Relaxed structures from a DFT study of these cases:
- the reaction CoCl2(CO)* + CO(g) → CoCl2(CO)2* at the added Co atom (originally bonded to 3 Co) on Co(0001) with an adatom
- the reaction CoCl2(CO)2* → CoCl2(CO)2(g) at the added Co atom (originally bonded to 3 Co) on Co(0001) with an adatom
- the reaction Co* + 2 HCl(g) + 2 CO(g) → CoCl2(CO)2(g) + H2(g) at the added Co atom (originally bonded to 3 Co) on Co(0001) with an adatom
- the etch reaction Co(s) + 2 HCl(g) + 2 CO(g) → CoCl2(CO)2(g) + H2(g) of bulk Co (P63/mmc)
- the added Co atom (originally bonded to 3 Co) carrying 2 Cl and 1 CO on Co(0001) with an adatom
- the added Co atom (originally bonded to 3 Co) carrying 2 Cl and 2 CO on Co(0001) with an adatom

They can include metastable forms and reference structures, such as a clean host or a free molecule. Learned potentials proposed many of the starting structures, and made any amorphous part.

A slab (C2Cl2Co76O2, net moment 131.7 μB), relaxed in r2SCAN+rVV10 with the first 25 atoms held:
82
Lattice="12.3167 0 0 6.1583 10.6666 0 0 0 25" pbc="T T F"
Co 0 0 6
Co 2.463 0 6
Co 4.927 0 6
Co 7.39 0 6
Co 9.853 0 6
Co 1.232 2.133 6
Co 3.695 2.133 6
Co 6.158 2.133 6
Co 8.622 2.133 6
Co 11.085 2.133 6
Co 2.463 4.267 6
Co 4.927 4.267 6
Co 7.39 4.267 6
Co 9.853 4.267 6
Co 12.317 4.267 6
Co 3.695 6.4 6
Co 6.158 6.4 6
Co 8.622 6.4 6
Co 11.085 6.4 6
Co 13.548 6.4 6
Co 4.927 8.533 6
Co 7.39 8.533 6
Co 9.853 8.533 6
Co 12.317 8.533 6
Co 14.78 8.533 6
Co 2.432 1.425 7.944
Co 4.937 1.41 7.937
Co 7.376 1.411 7.95
Co 9.85 1.42 7.946
Co 12.302 1.419 7.937
Co 3.716 3.53 7.944
Co 6.161 3.516 7.946
Co 8.618 3.554 7.928
Co 13.541 3.569 7.94
Co 4.915 5.684 7.95
Co 9.833 5.682 7.939
Co 6.143 7.802 7.916
Co 11.086 7.845 7.931
Co 15.989 7.806 7.934
Co 12.308 9.95 7.947
Co 14.748 9.92 7.947
Co 7.381 9.96 7.932
Co 11.082 3.548 7.962
Co 7.382 5.692 7.965
Co 12.326 5.692 7.955
Co 14.755 5.692 7.961
Co 8.609 7.808 7.984
Co 13.538 7.79 8.019
Co 17.219 9.948 7.953
Co 9.804 9.956 7.953
Co 11.063 6.442 9.822
Co 4.92 0.026 9.889
Co 7.395 0.06 9.898
Co 1.257 2.113 9.879
Co 3.691 2.112 9.915
Co 8.592 2.135 9.875
Co 2.469 4.262 9.887
Co 4.944 4.278 9.921
Co 7.38 4.273 9.918
Co 3.715 6.366 9.903
Co 6.205 6.382 9.938
Co 4.945 8.495 9.882
Co 7.378 8.522 9.873
Co 6.187 10.627 9.899
Co 8.642 10.641 9.944
Co 16.008 10.651 9.875
Co 11.109 2.071 9.959
Co 6.136 2.158 9.961
Co 9.808 4.233 9.967
Co 12.315 4.258 10.001
Co 9.865 8.545 10.023
Co 12.315 8.616 9.963
Co 14.844 8.554 9.966
Co 8.627 6.372 10.146
Co 13.523 6.357 10.101
C 10.779 3.512 11.461
Cl 13.591 7.994 11.819
Co 11.081 5.294 11.855
Cl 9.789 7.241 12.042
O 10.843 2.447 12.055
C 12.299 5.245 13.144
O 13.128 5.138 13.924

A slab (C2Cl2Co76O2, net moment 131.5 μB), relaxed in r2SCAN+rVV10 with the first 25 atoms held:
82
Lattice="12.3167 0 0 6.1583 10.6666 0 0 0 25" pbc="T T F"
Co 0 0 6
Co 2.463 0 6
Co 4.927 0 6
Co 7.39 0 6
Co 9.853 0 6
Co 1.232 2.133 6
Co 3.695 2.133 6
Co 6.158 2.133 6
Co 8.622 2.133 6
Co 11.085 2.133 6
Co 2.463 4.267 6
Co 4.927 4.267 6
Co 7.39 4.267 6
Co 9.853 4.267 6
Co 12.317 4.267 6
Co 3.695 6.4 6
Co 6.158 6.4 6
Co 8.622 6.4 6
Co 11.085 6.4 6
Co 13.548 6.4 6
Co 4.927 8.533 6
Co 7.39 8.533 6
Co 9.853 8.533 6
Co 12.317 8.533 6
Co 14.78 8.533 6
Co 2.456 1.434 7.944
Co 4.941 1.42 7.928
Co 7.39 1.393 7.943
Co 9.856 1.411 7.94
Co 3.72 3.557 7.947
Co 8.626 3.554 7.94
Co 13.546 3.57 7.927
Co 7.391 5.682 7.911
Co 9.819 5.677 7.945
Co 12.302 5.706 7.933
Co 6.178 7.811 7.94
Co 13.558 7.818 7.94
Co 11.097 7.858 7.949
Co 7.407 9.978 7.926
Co 9.828 9.963 7.943
Co 12.34 9.956 7.94
Co 12.32 1.433 7.955
Co 11.064 3.54 7.965
Co 6.142 3.555 7.956
Co 4.928 5.663 7.955
Co 14.785 5.691 7.966
Co 8.631 7.836 7.982
Co 16.006 7.808 7.953
Co 14.769 9.945 7.969
Co 17.257 9.944 7.951
Co 10.982 6.461 9.815
Co 4.936 0.006 9.883
Co 1.277 2.116 9.877
Co 3.718 2.124 9.906
Co 8.618 2.145 9.883
Co 6.179 2.159 9.928
Co 12.37 4.244 9.923
Co 2.497 4.25 9.894
Co 7.426 4.272 9.891
Co 3.719 6.369 9.917
Co 6.141 6.377 9.911
Co 17.222 8.501 9.908
Co 7.336 8.572 9.882
Co 15.986 10.636 9.894
Co 6.166 10.651 9.896
Co 8.636 10.661 9.939
Co 7.397 0.044 9.956
Co 11.093 2.058 10.006
Co 4.937 4.264 9.985
Co 13.52 6.323 10.021
Co 8.544 6.427 10.008
Co 14.788 8.526 9.996
Co 9.837 8.577 10.031
Co 12.319 8.594 9.97
Co 9.92 4.287 10.051
C 11.337 3.7 11.456
Co 11.745 5.496 11.9
Cl 9.802 7.101 11.902
Cl 13.253 7.615 11.931
O 11.212 2.64 12.06
C 11.812 5.185 13.675
O 11.86 4.925 14.783

A slab (C2Cl2Co76O2, net moment 131 μB), relaxed in r2SCAN+rVV10 with the first 25 atoms held:
82
Lattice="12.3167 0 0 6.1583 10.6666 0 0 0 25" pbc="T T F"
Co 0 0 6
Co 2.463 0 6
Co 4.927 0 6
Co 7.39 0 6
Co 9.853 0 6
Co 1.232 2.133 6
Co 3.695 2.133 6
Co 6.158 2.133 6
Co 8.622 2.133 6
Co 11.085 2.133 6
Co 2.463 4.267 6
Co 4.927 4.267 6
Co 7.39 4.267 6
Co 9.853 4.267 6
Co 12.317 4.267 6
Co 3.695 6.4 6
Co 6.158 6.4 6
Co 8.622 6.4 6
Co 11.085 6.4 6
Co 13.548 6.4 6
Co 4.927 8.533 6
Co 7.39 8.533 6
Co 9.853 8.533 6
Co 12.317 8.533 6
Co 14.78 8.533 6
Co 2.487 1.443 7.938
Co 4.913 1.438 7.938
Co 8.599 3.554 7.924
Co 11.107 3.557 7.936
Co 4.924 5.698 7.946
Co 12.296 5.685 7.943
Co 6.143 7.829 7.924
Co 13.56 7.823 7.927
Co 12.319 9.944 7.937
Co 7.394 9.953 7.934
Co 9.86 9.967 7.947
Co 14.783 9.953 7.936
Co 17.263 9.963 7.941
Co 7.388 1.413 7.961
Co 12.328 1.429 7.961
Co 9.854 1.463 7.988
Co 3.698 3.543 7.954
Co 6.146 3.542 7.955
Co 13.565 3.56 7.964
Co 7.41 5.684 7.955
Co 9.85 5.668 7.97
Co 14.776 5.697 7.952
Co 8.632 7.819 7.969
Co 11.065 7.821 7.972
Co 16.012 7.798 7.951
Co 2.442 0.01 9.887
Co 4.945 0.01 9.894
Co 1.277 2.11 9.898
Co 6.114 2.104 9.903
Co 9.842 4.176 9.857
Co 2.483 4.269 9.912
Co 4.906 4.273 9.9
Co 6.169 6.406 9.883
Co 13.545 6.4 9.887
Co 16.005 6.396 9.933
Co 7.361 8.519 9.867
Co 12.349 8.516 9.866
Co 14.799 8.534 9.901
Co 17.223 8.526 9.906
Co 6.156 10.656 9.898
Co 13.543 10.661 9.902
Co 16.012 10.663 9.893
Co 3.696 2.13 9.953
Co 8.584 2.074 10.025
Co 11.124 2.073 10.03
Co 7.328 4.278 9.969
Co 12.363 4.277 9.984
Co 8.633 6.395 10.034
Co 11.092 6.391 10.013
Co 9.852 8.611 9.989
C 9.896 7.059 11.492
Cl 8.254 3.502 11.938
Cl 11.517 3.449 11.962
Co 9.909 5.302 11.961
O 9.896 8.17 12.022
C 9.914 5.651 13.714
O 9.92 5.936 14.818
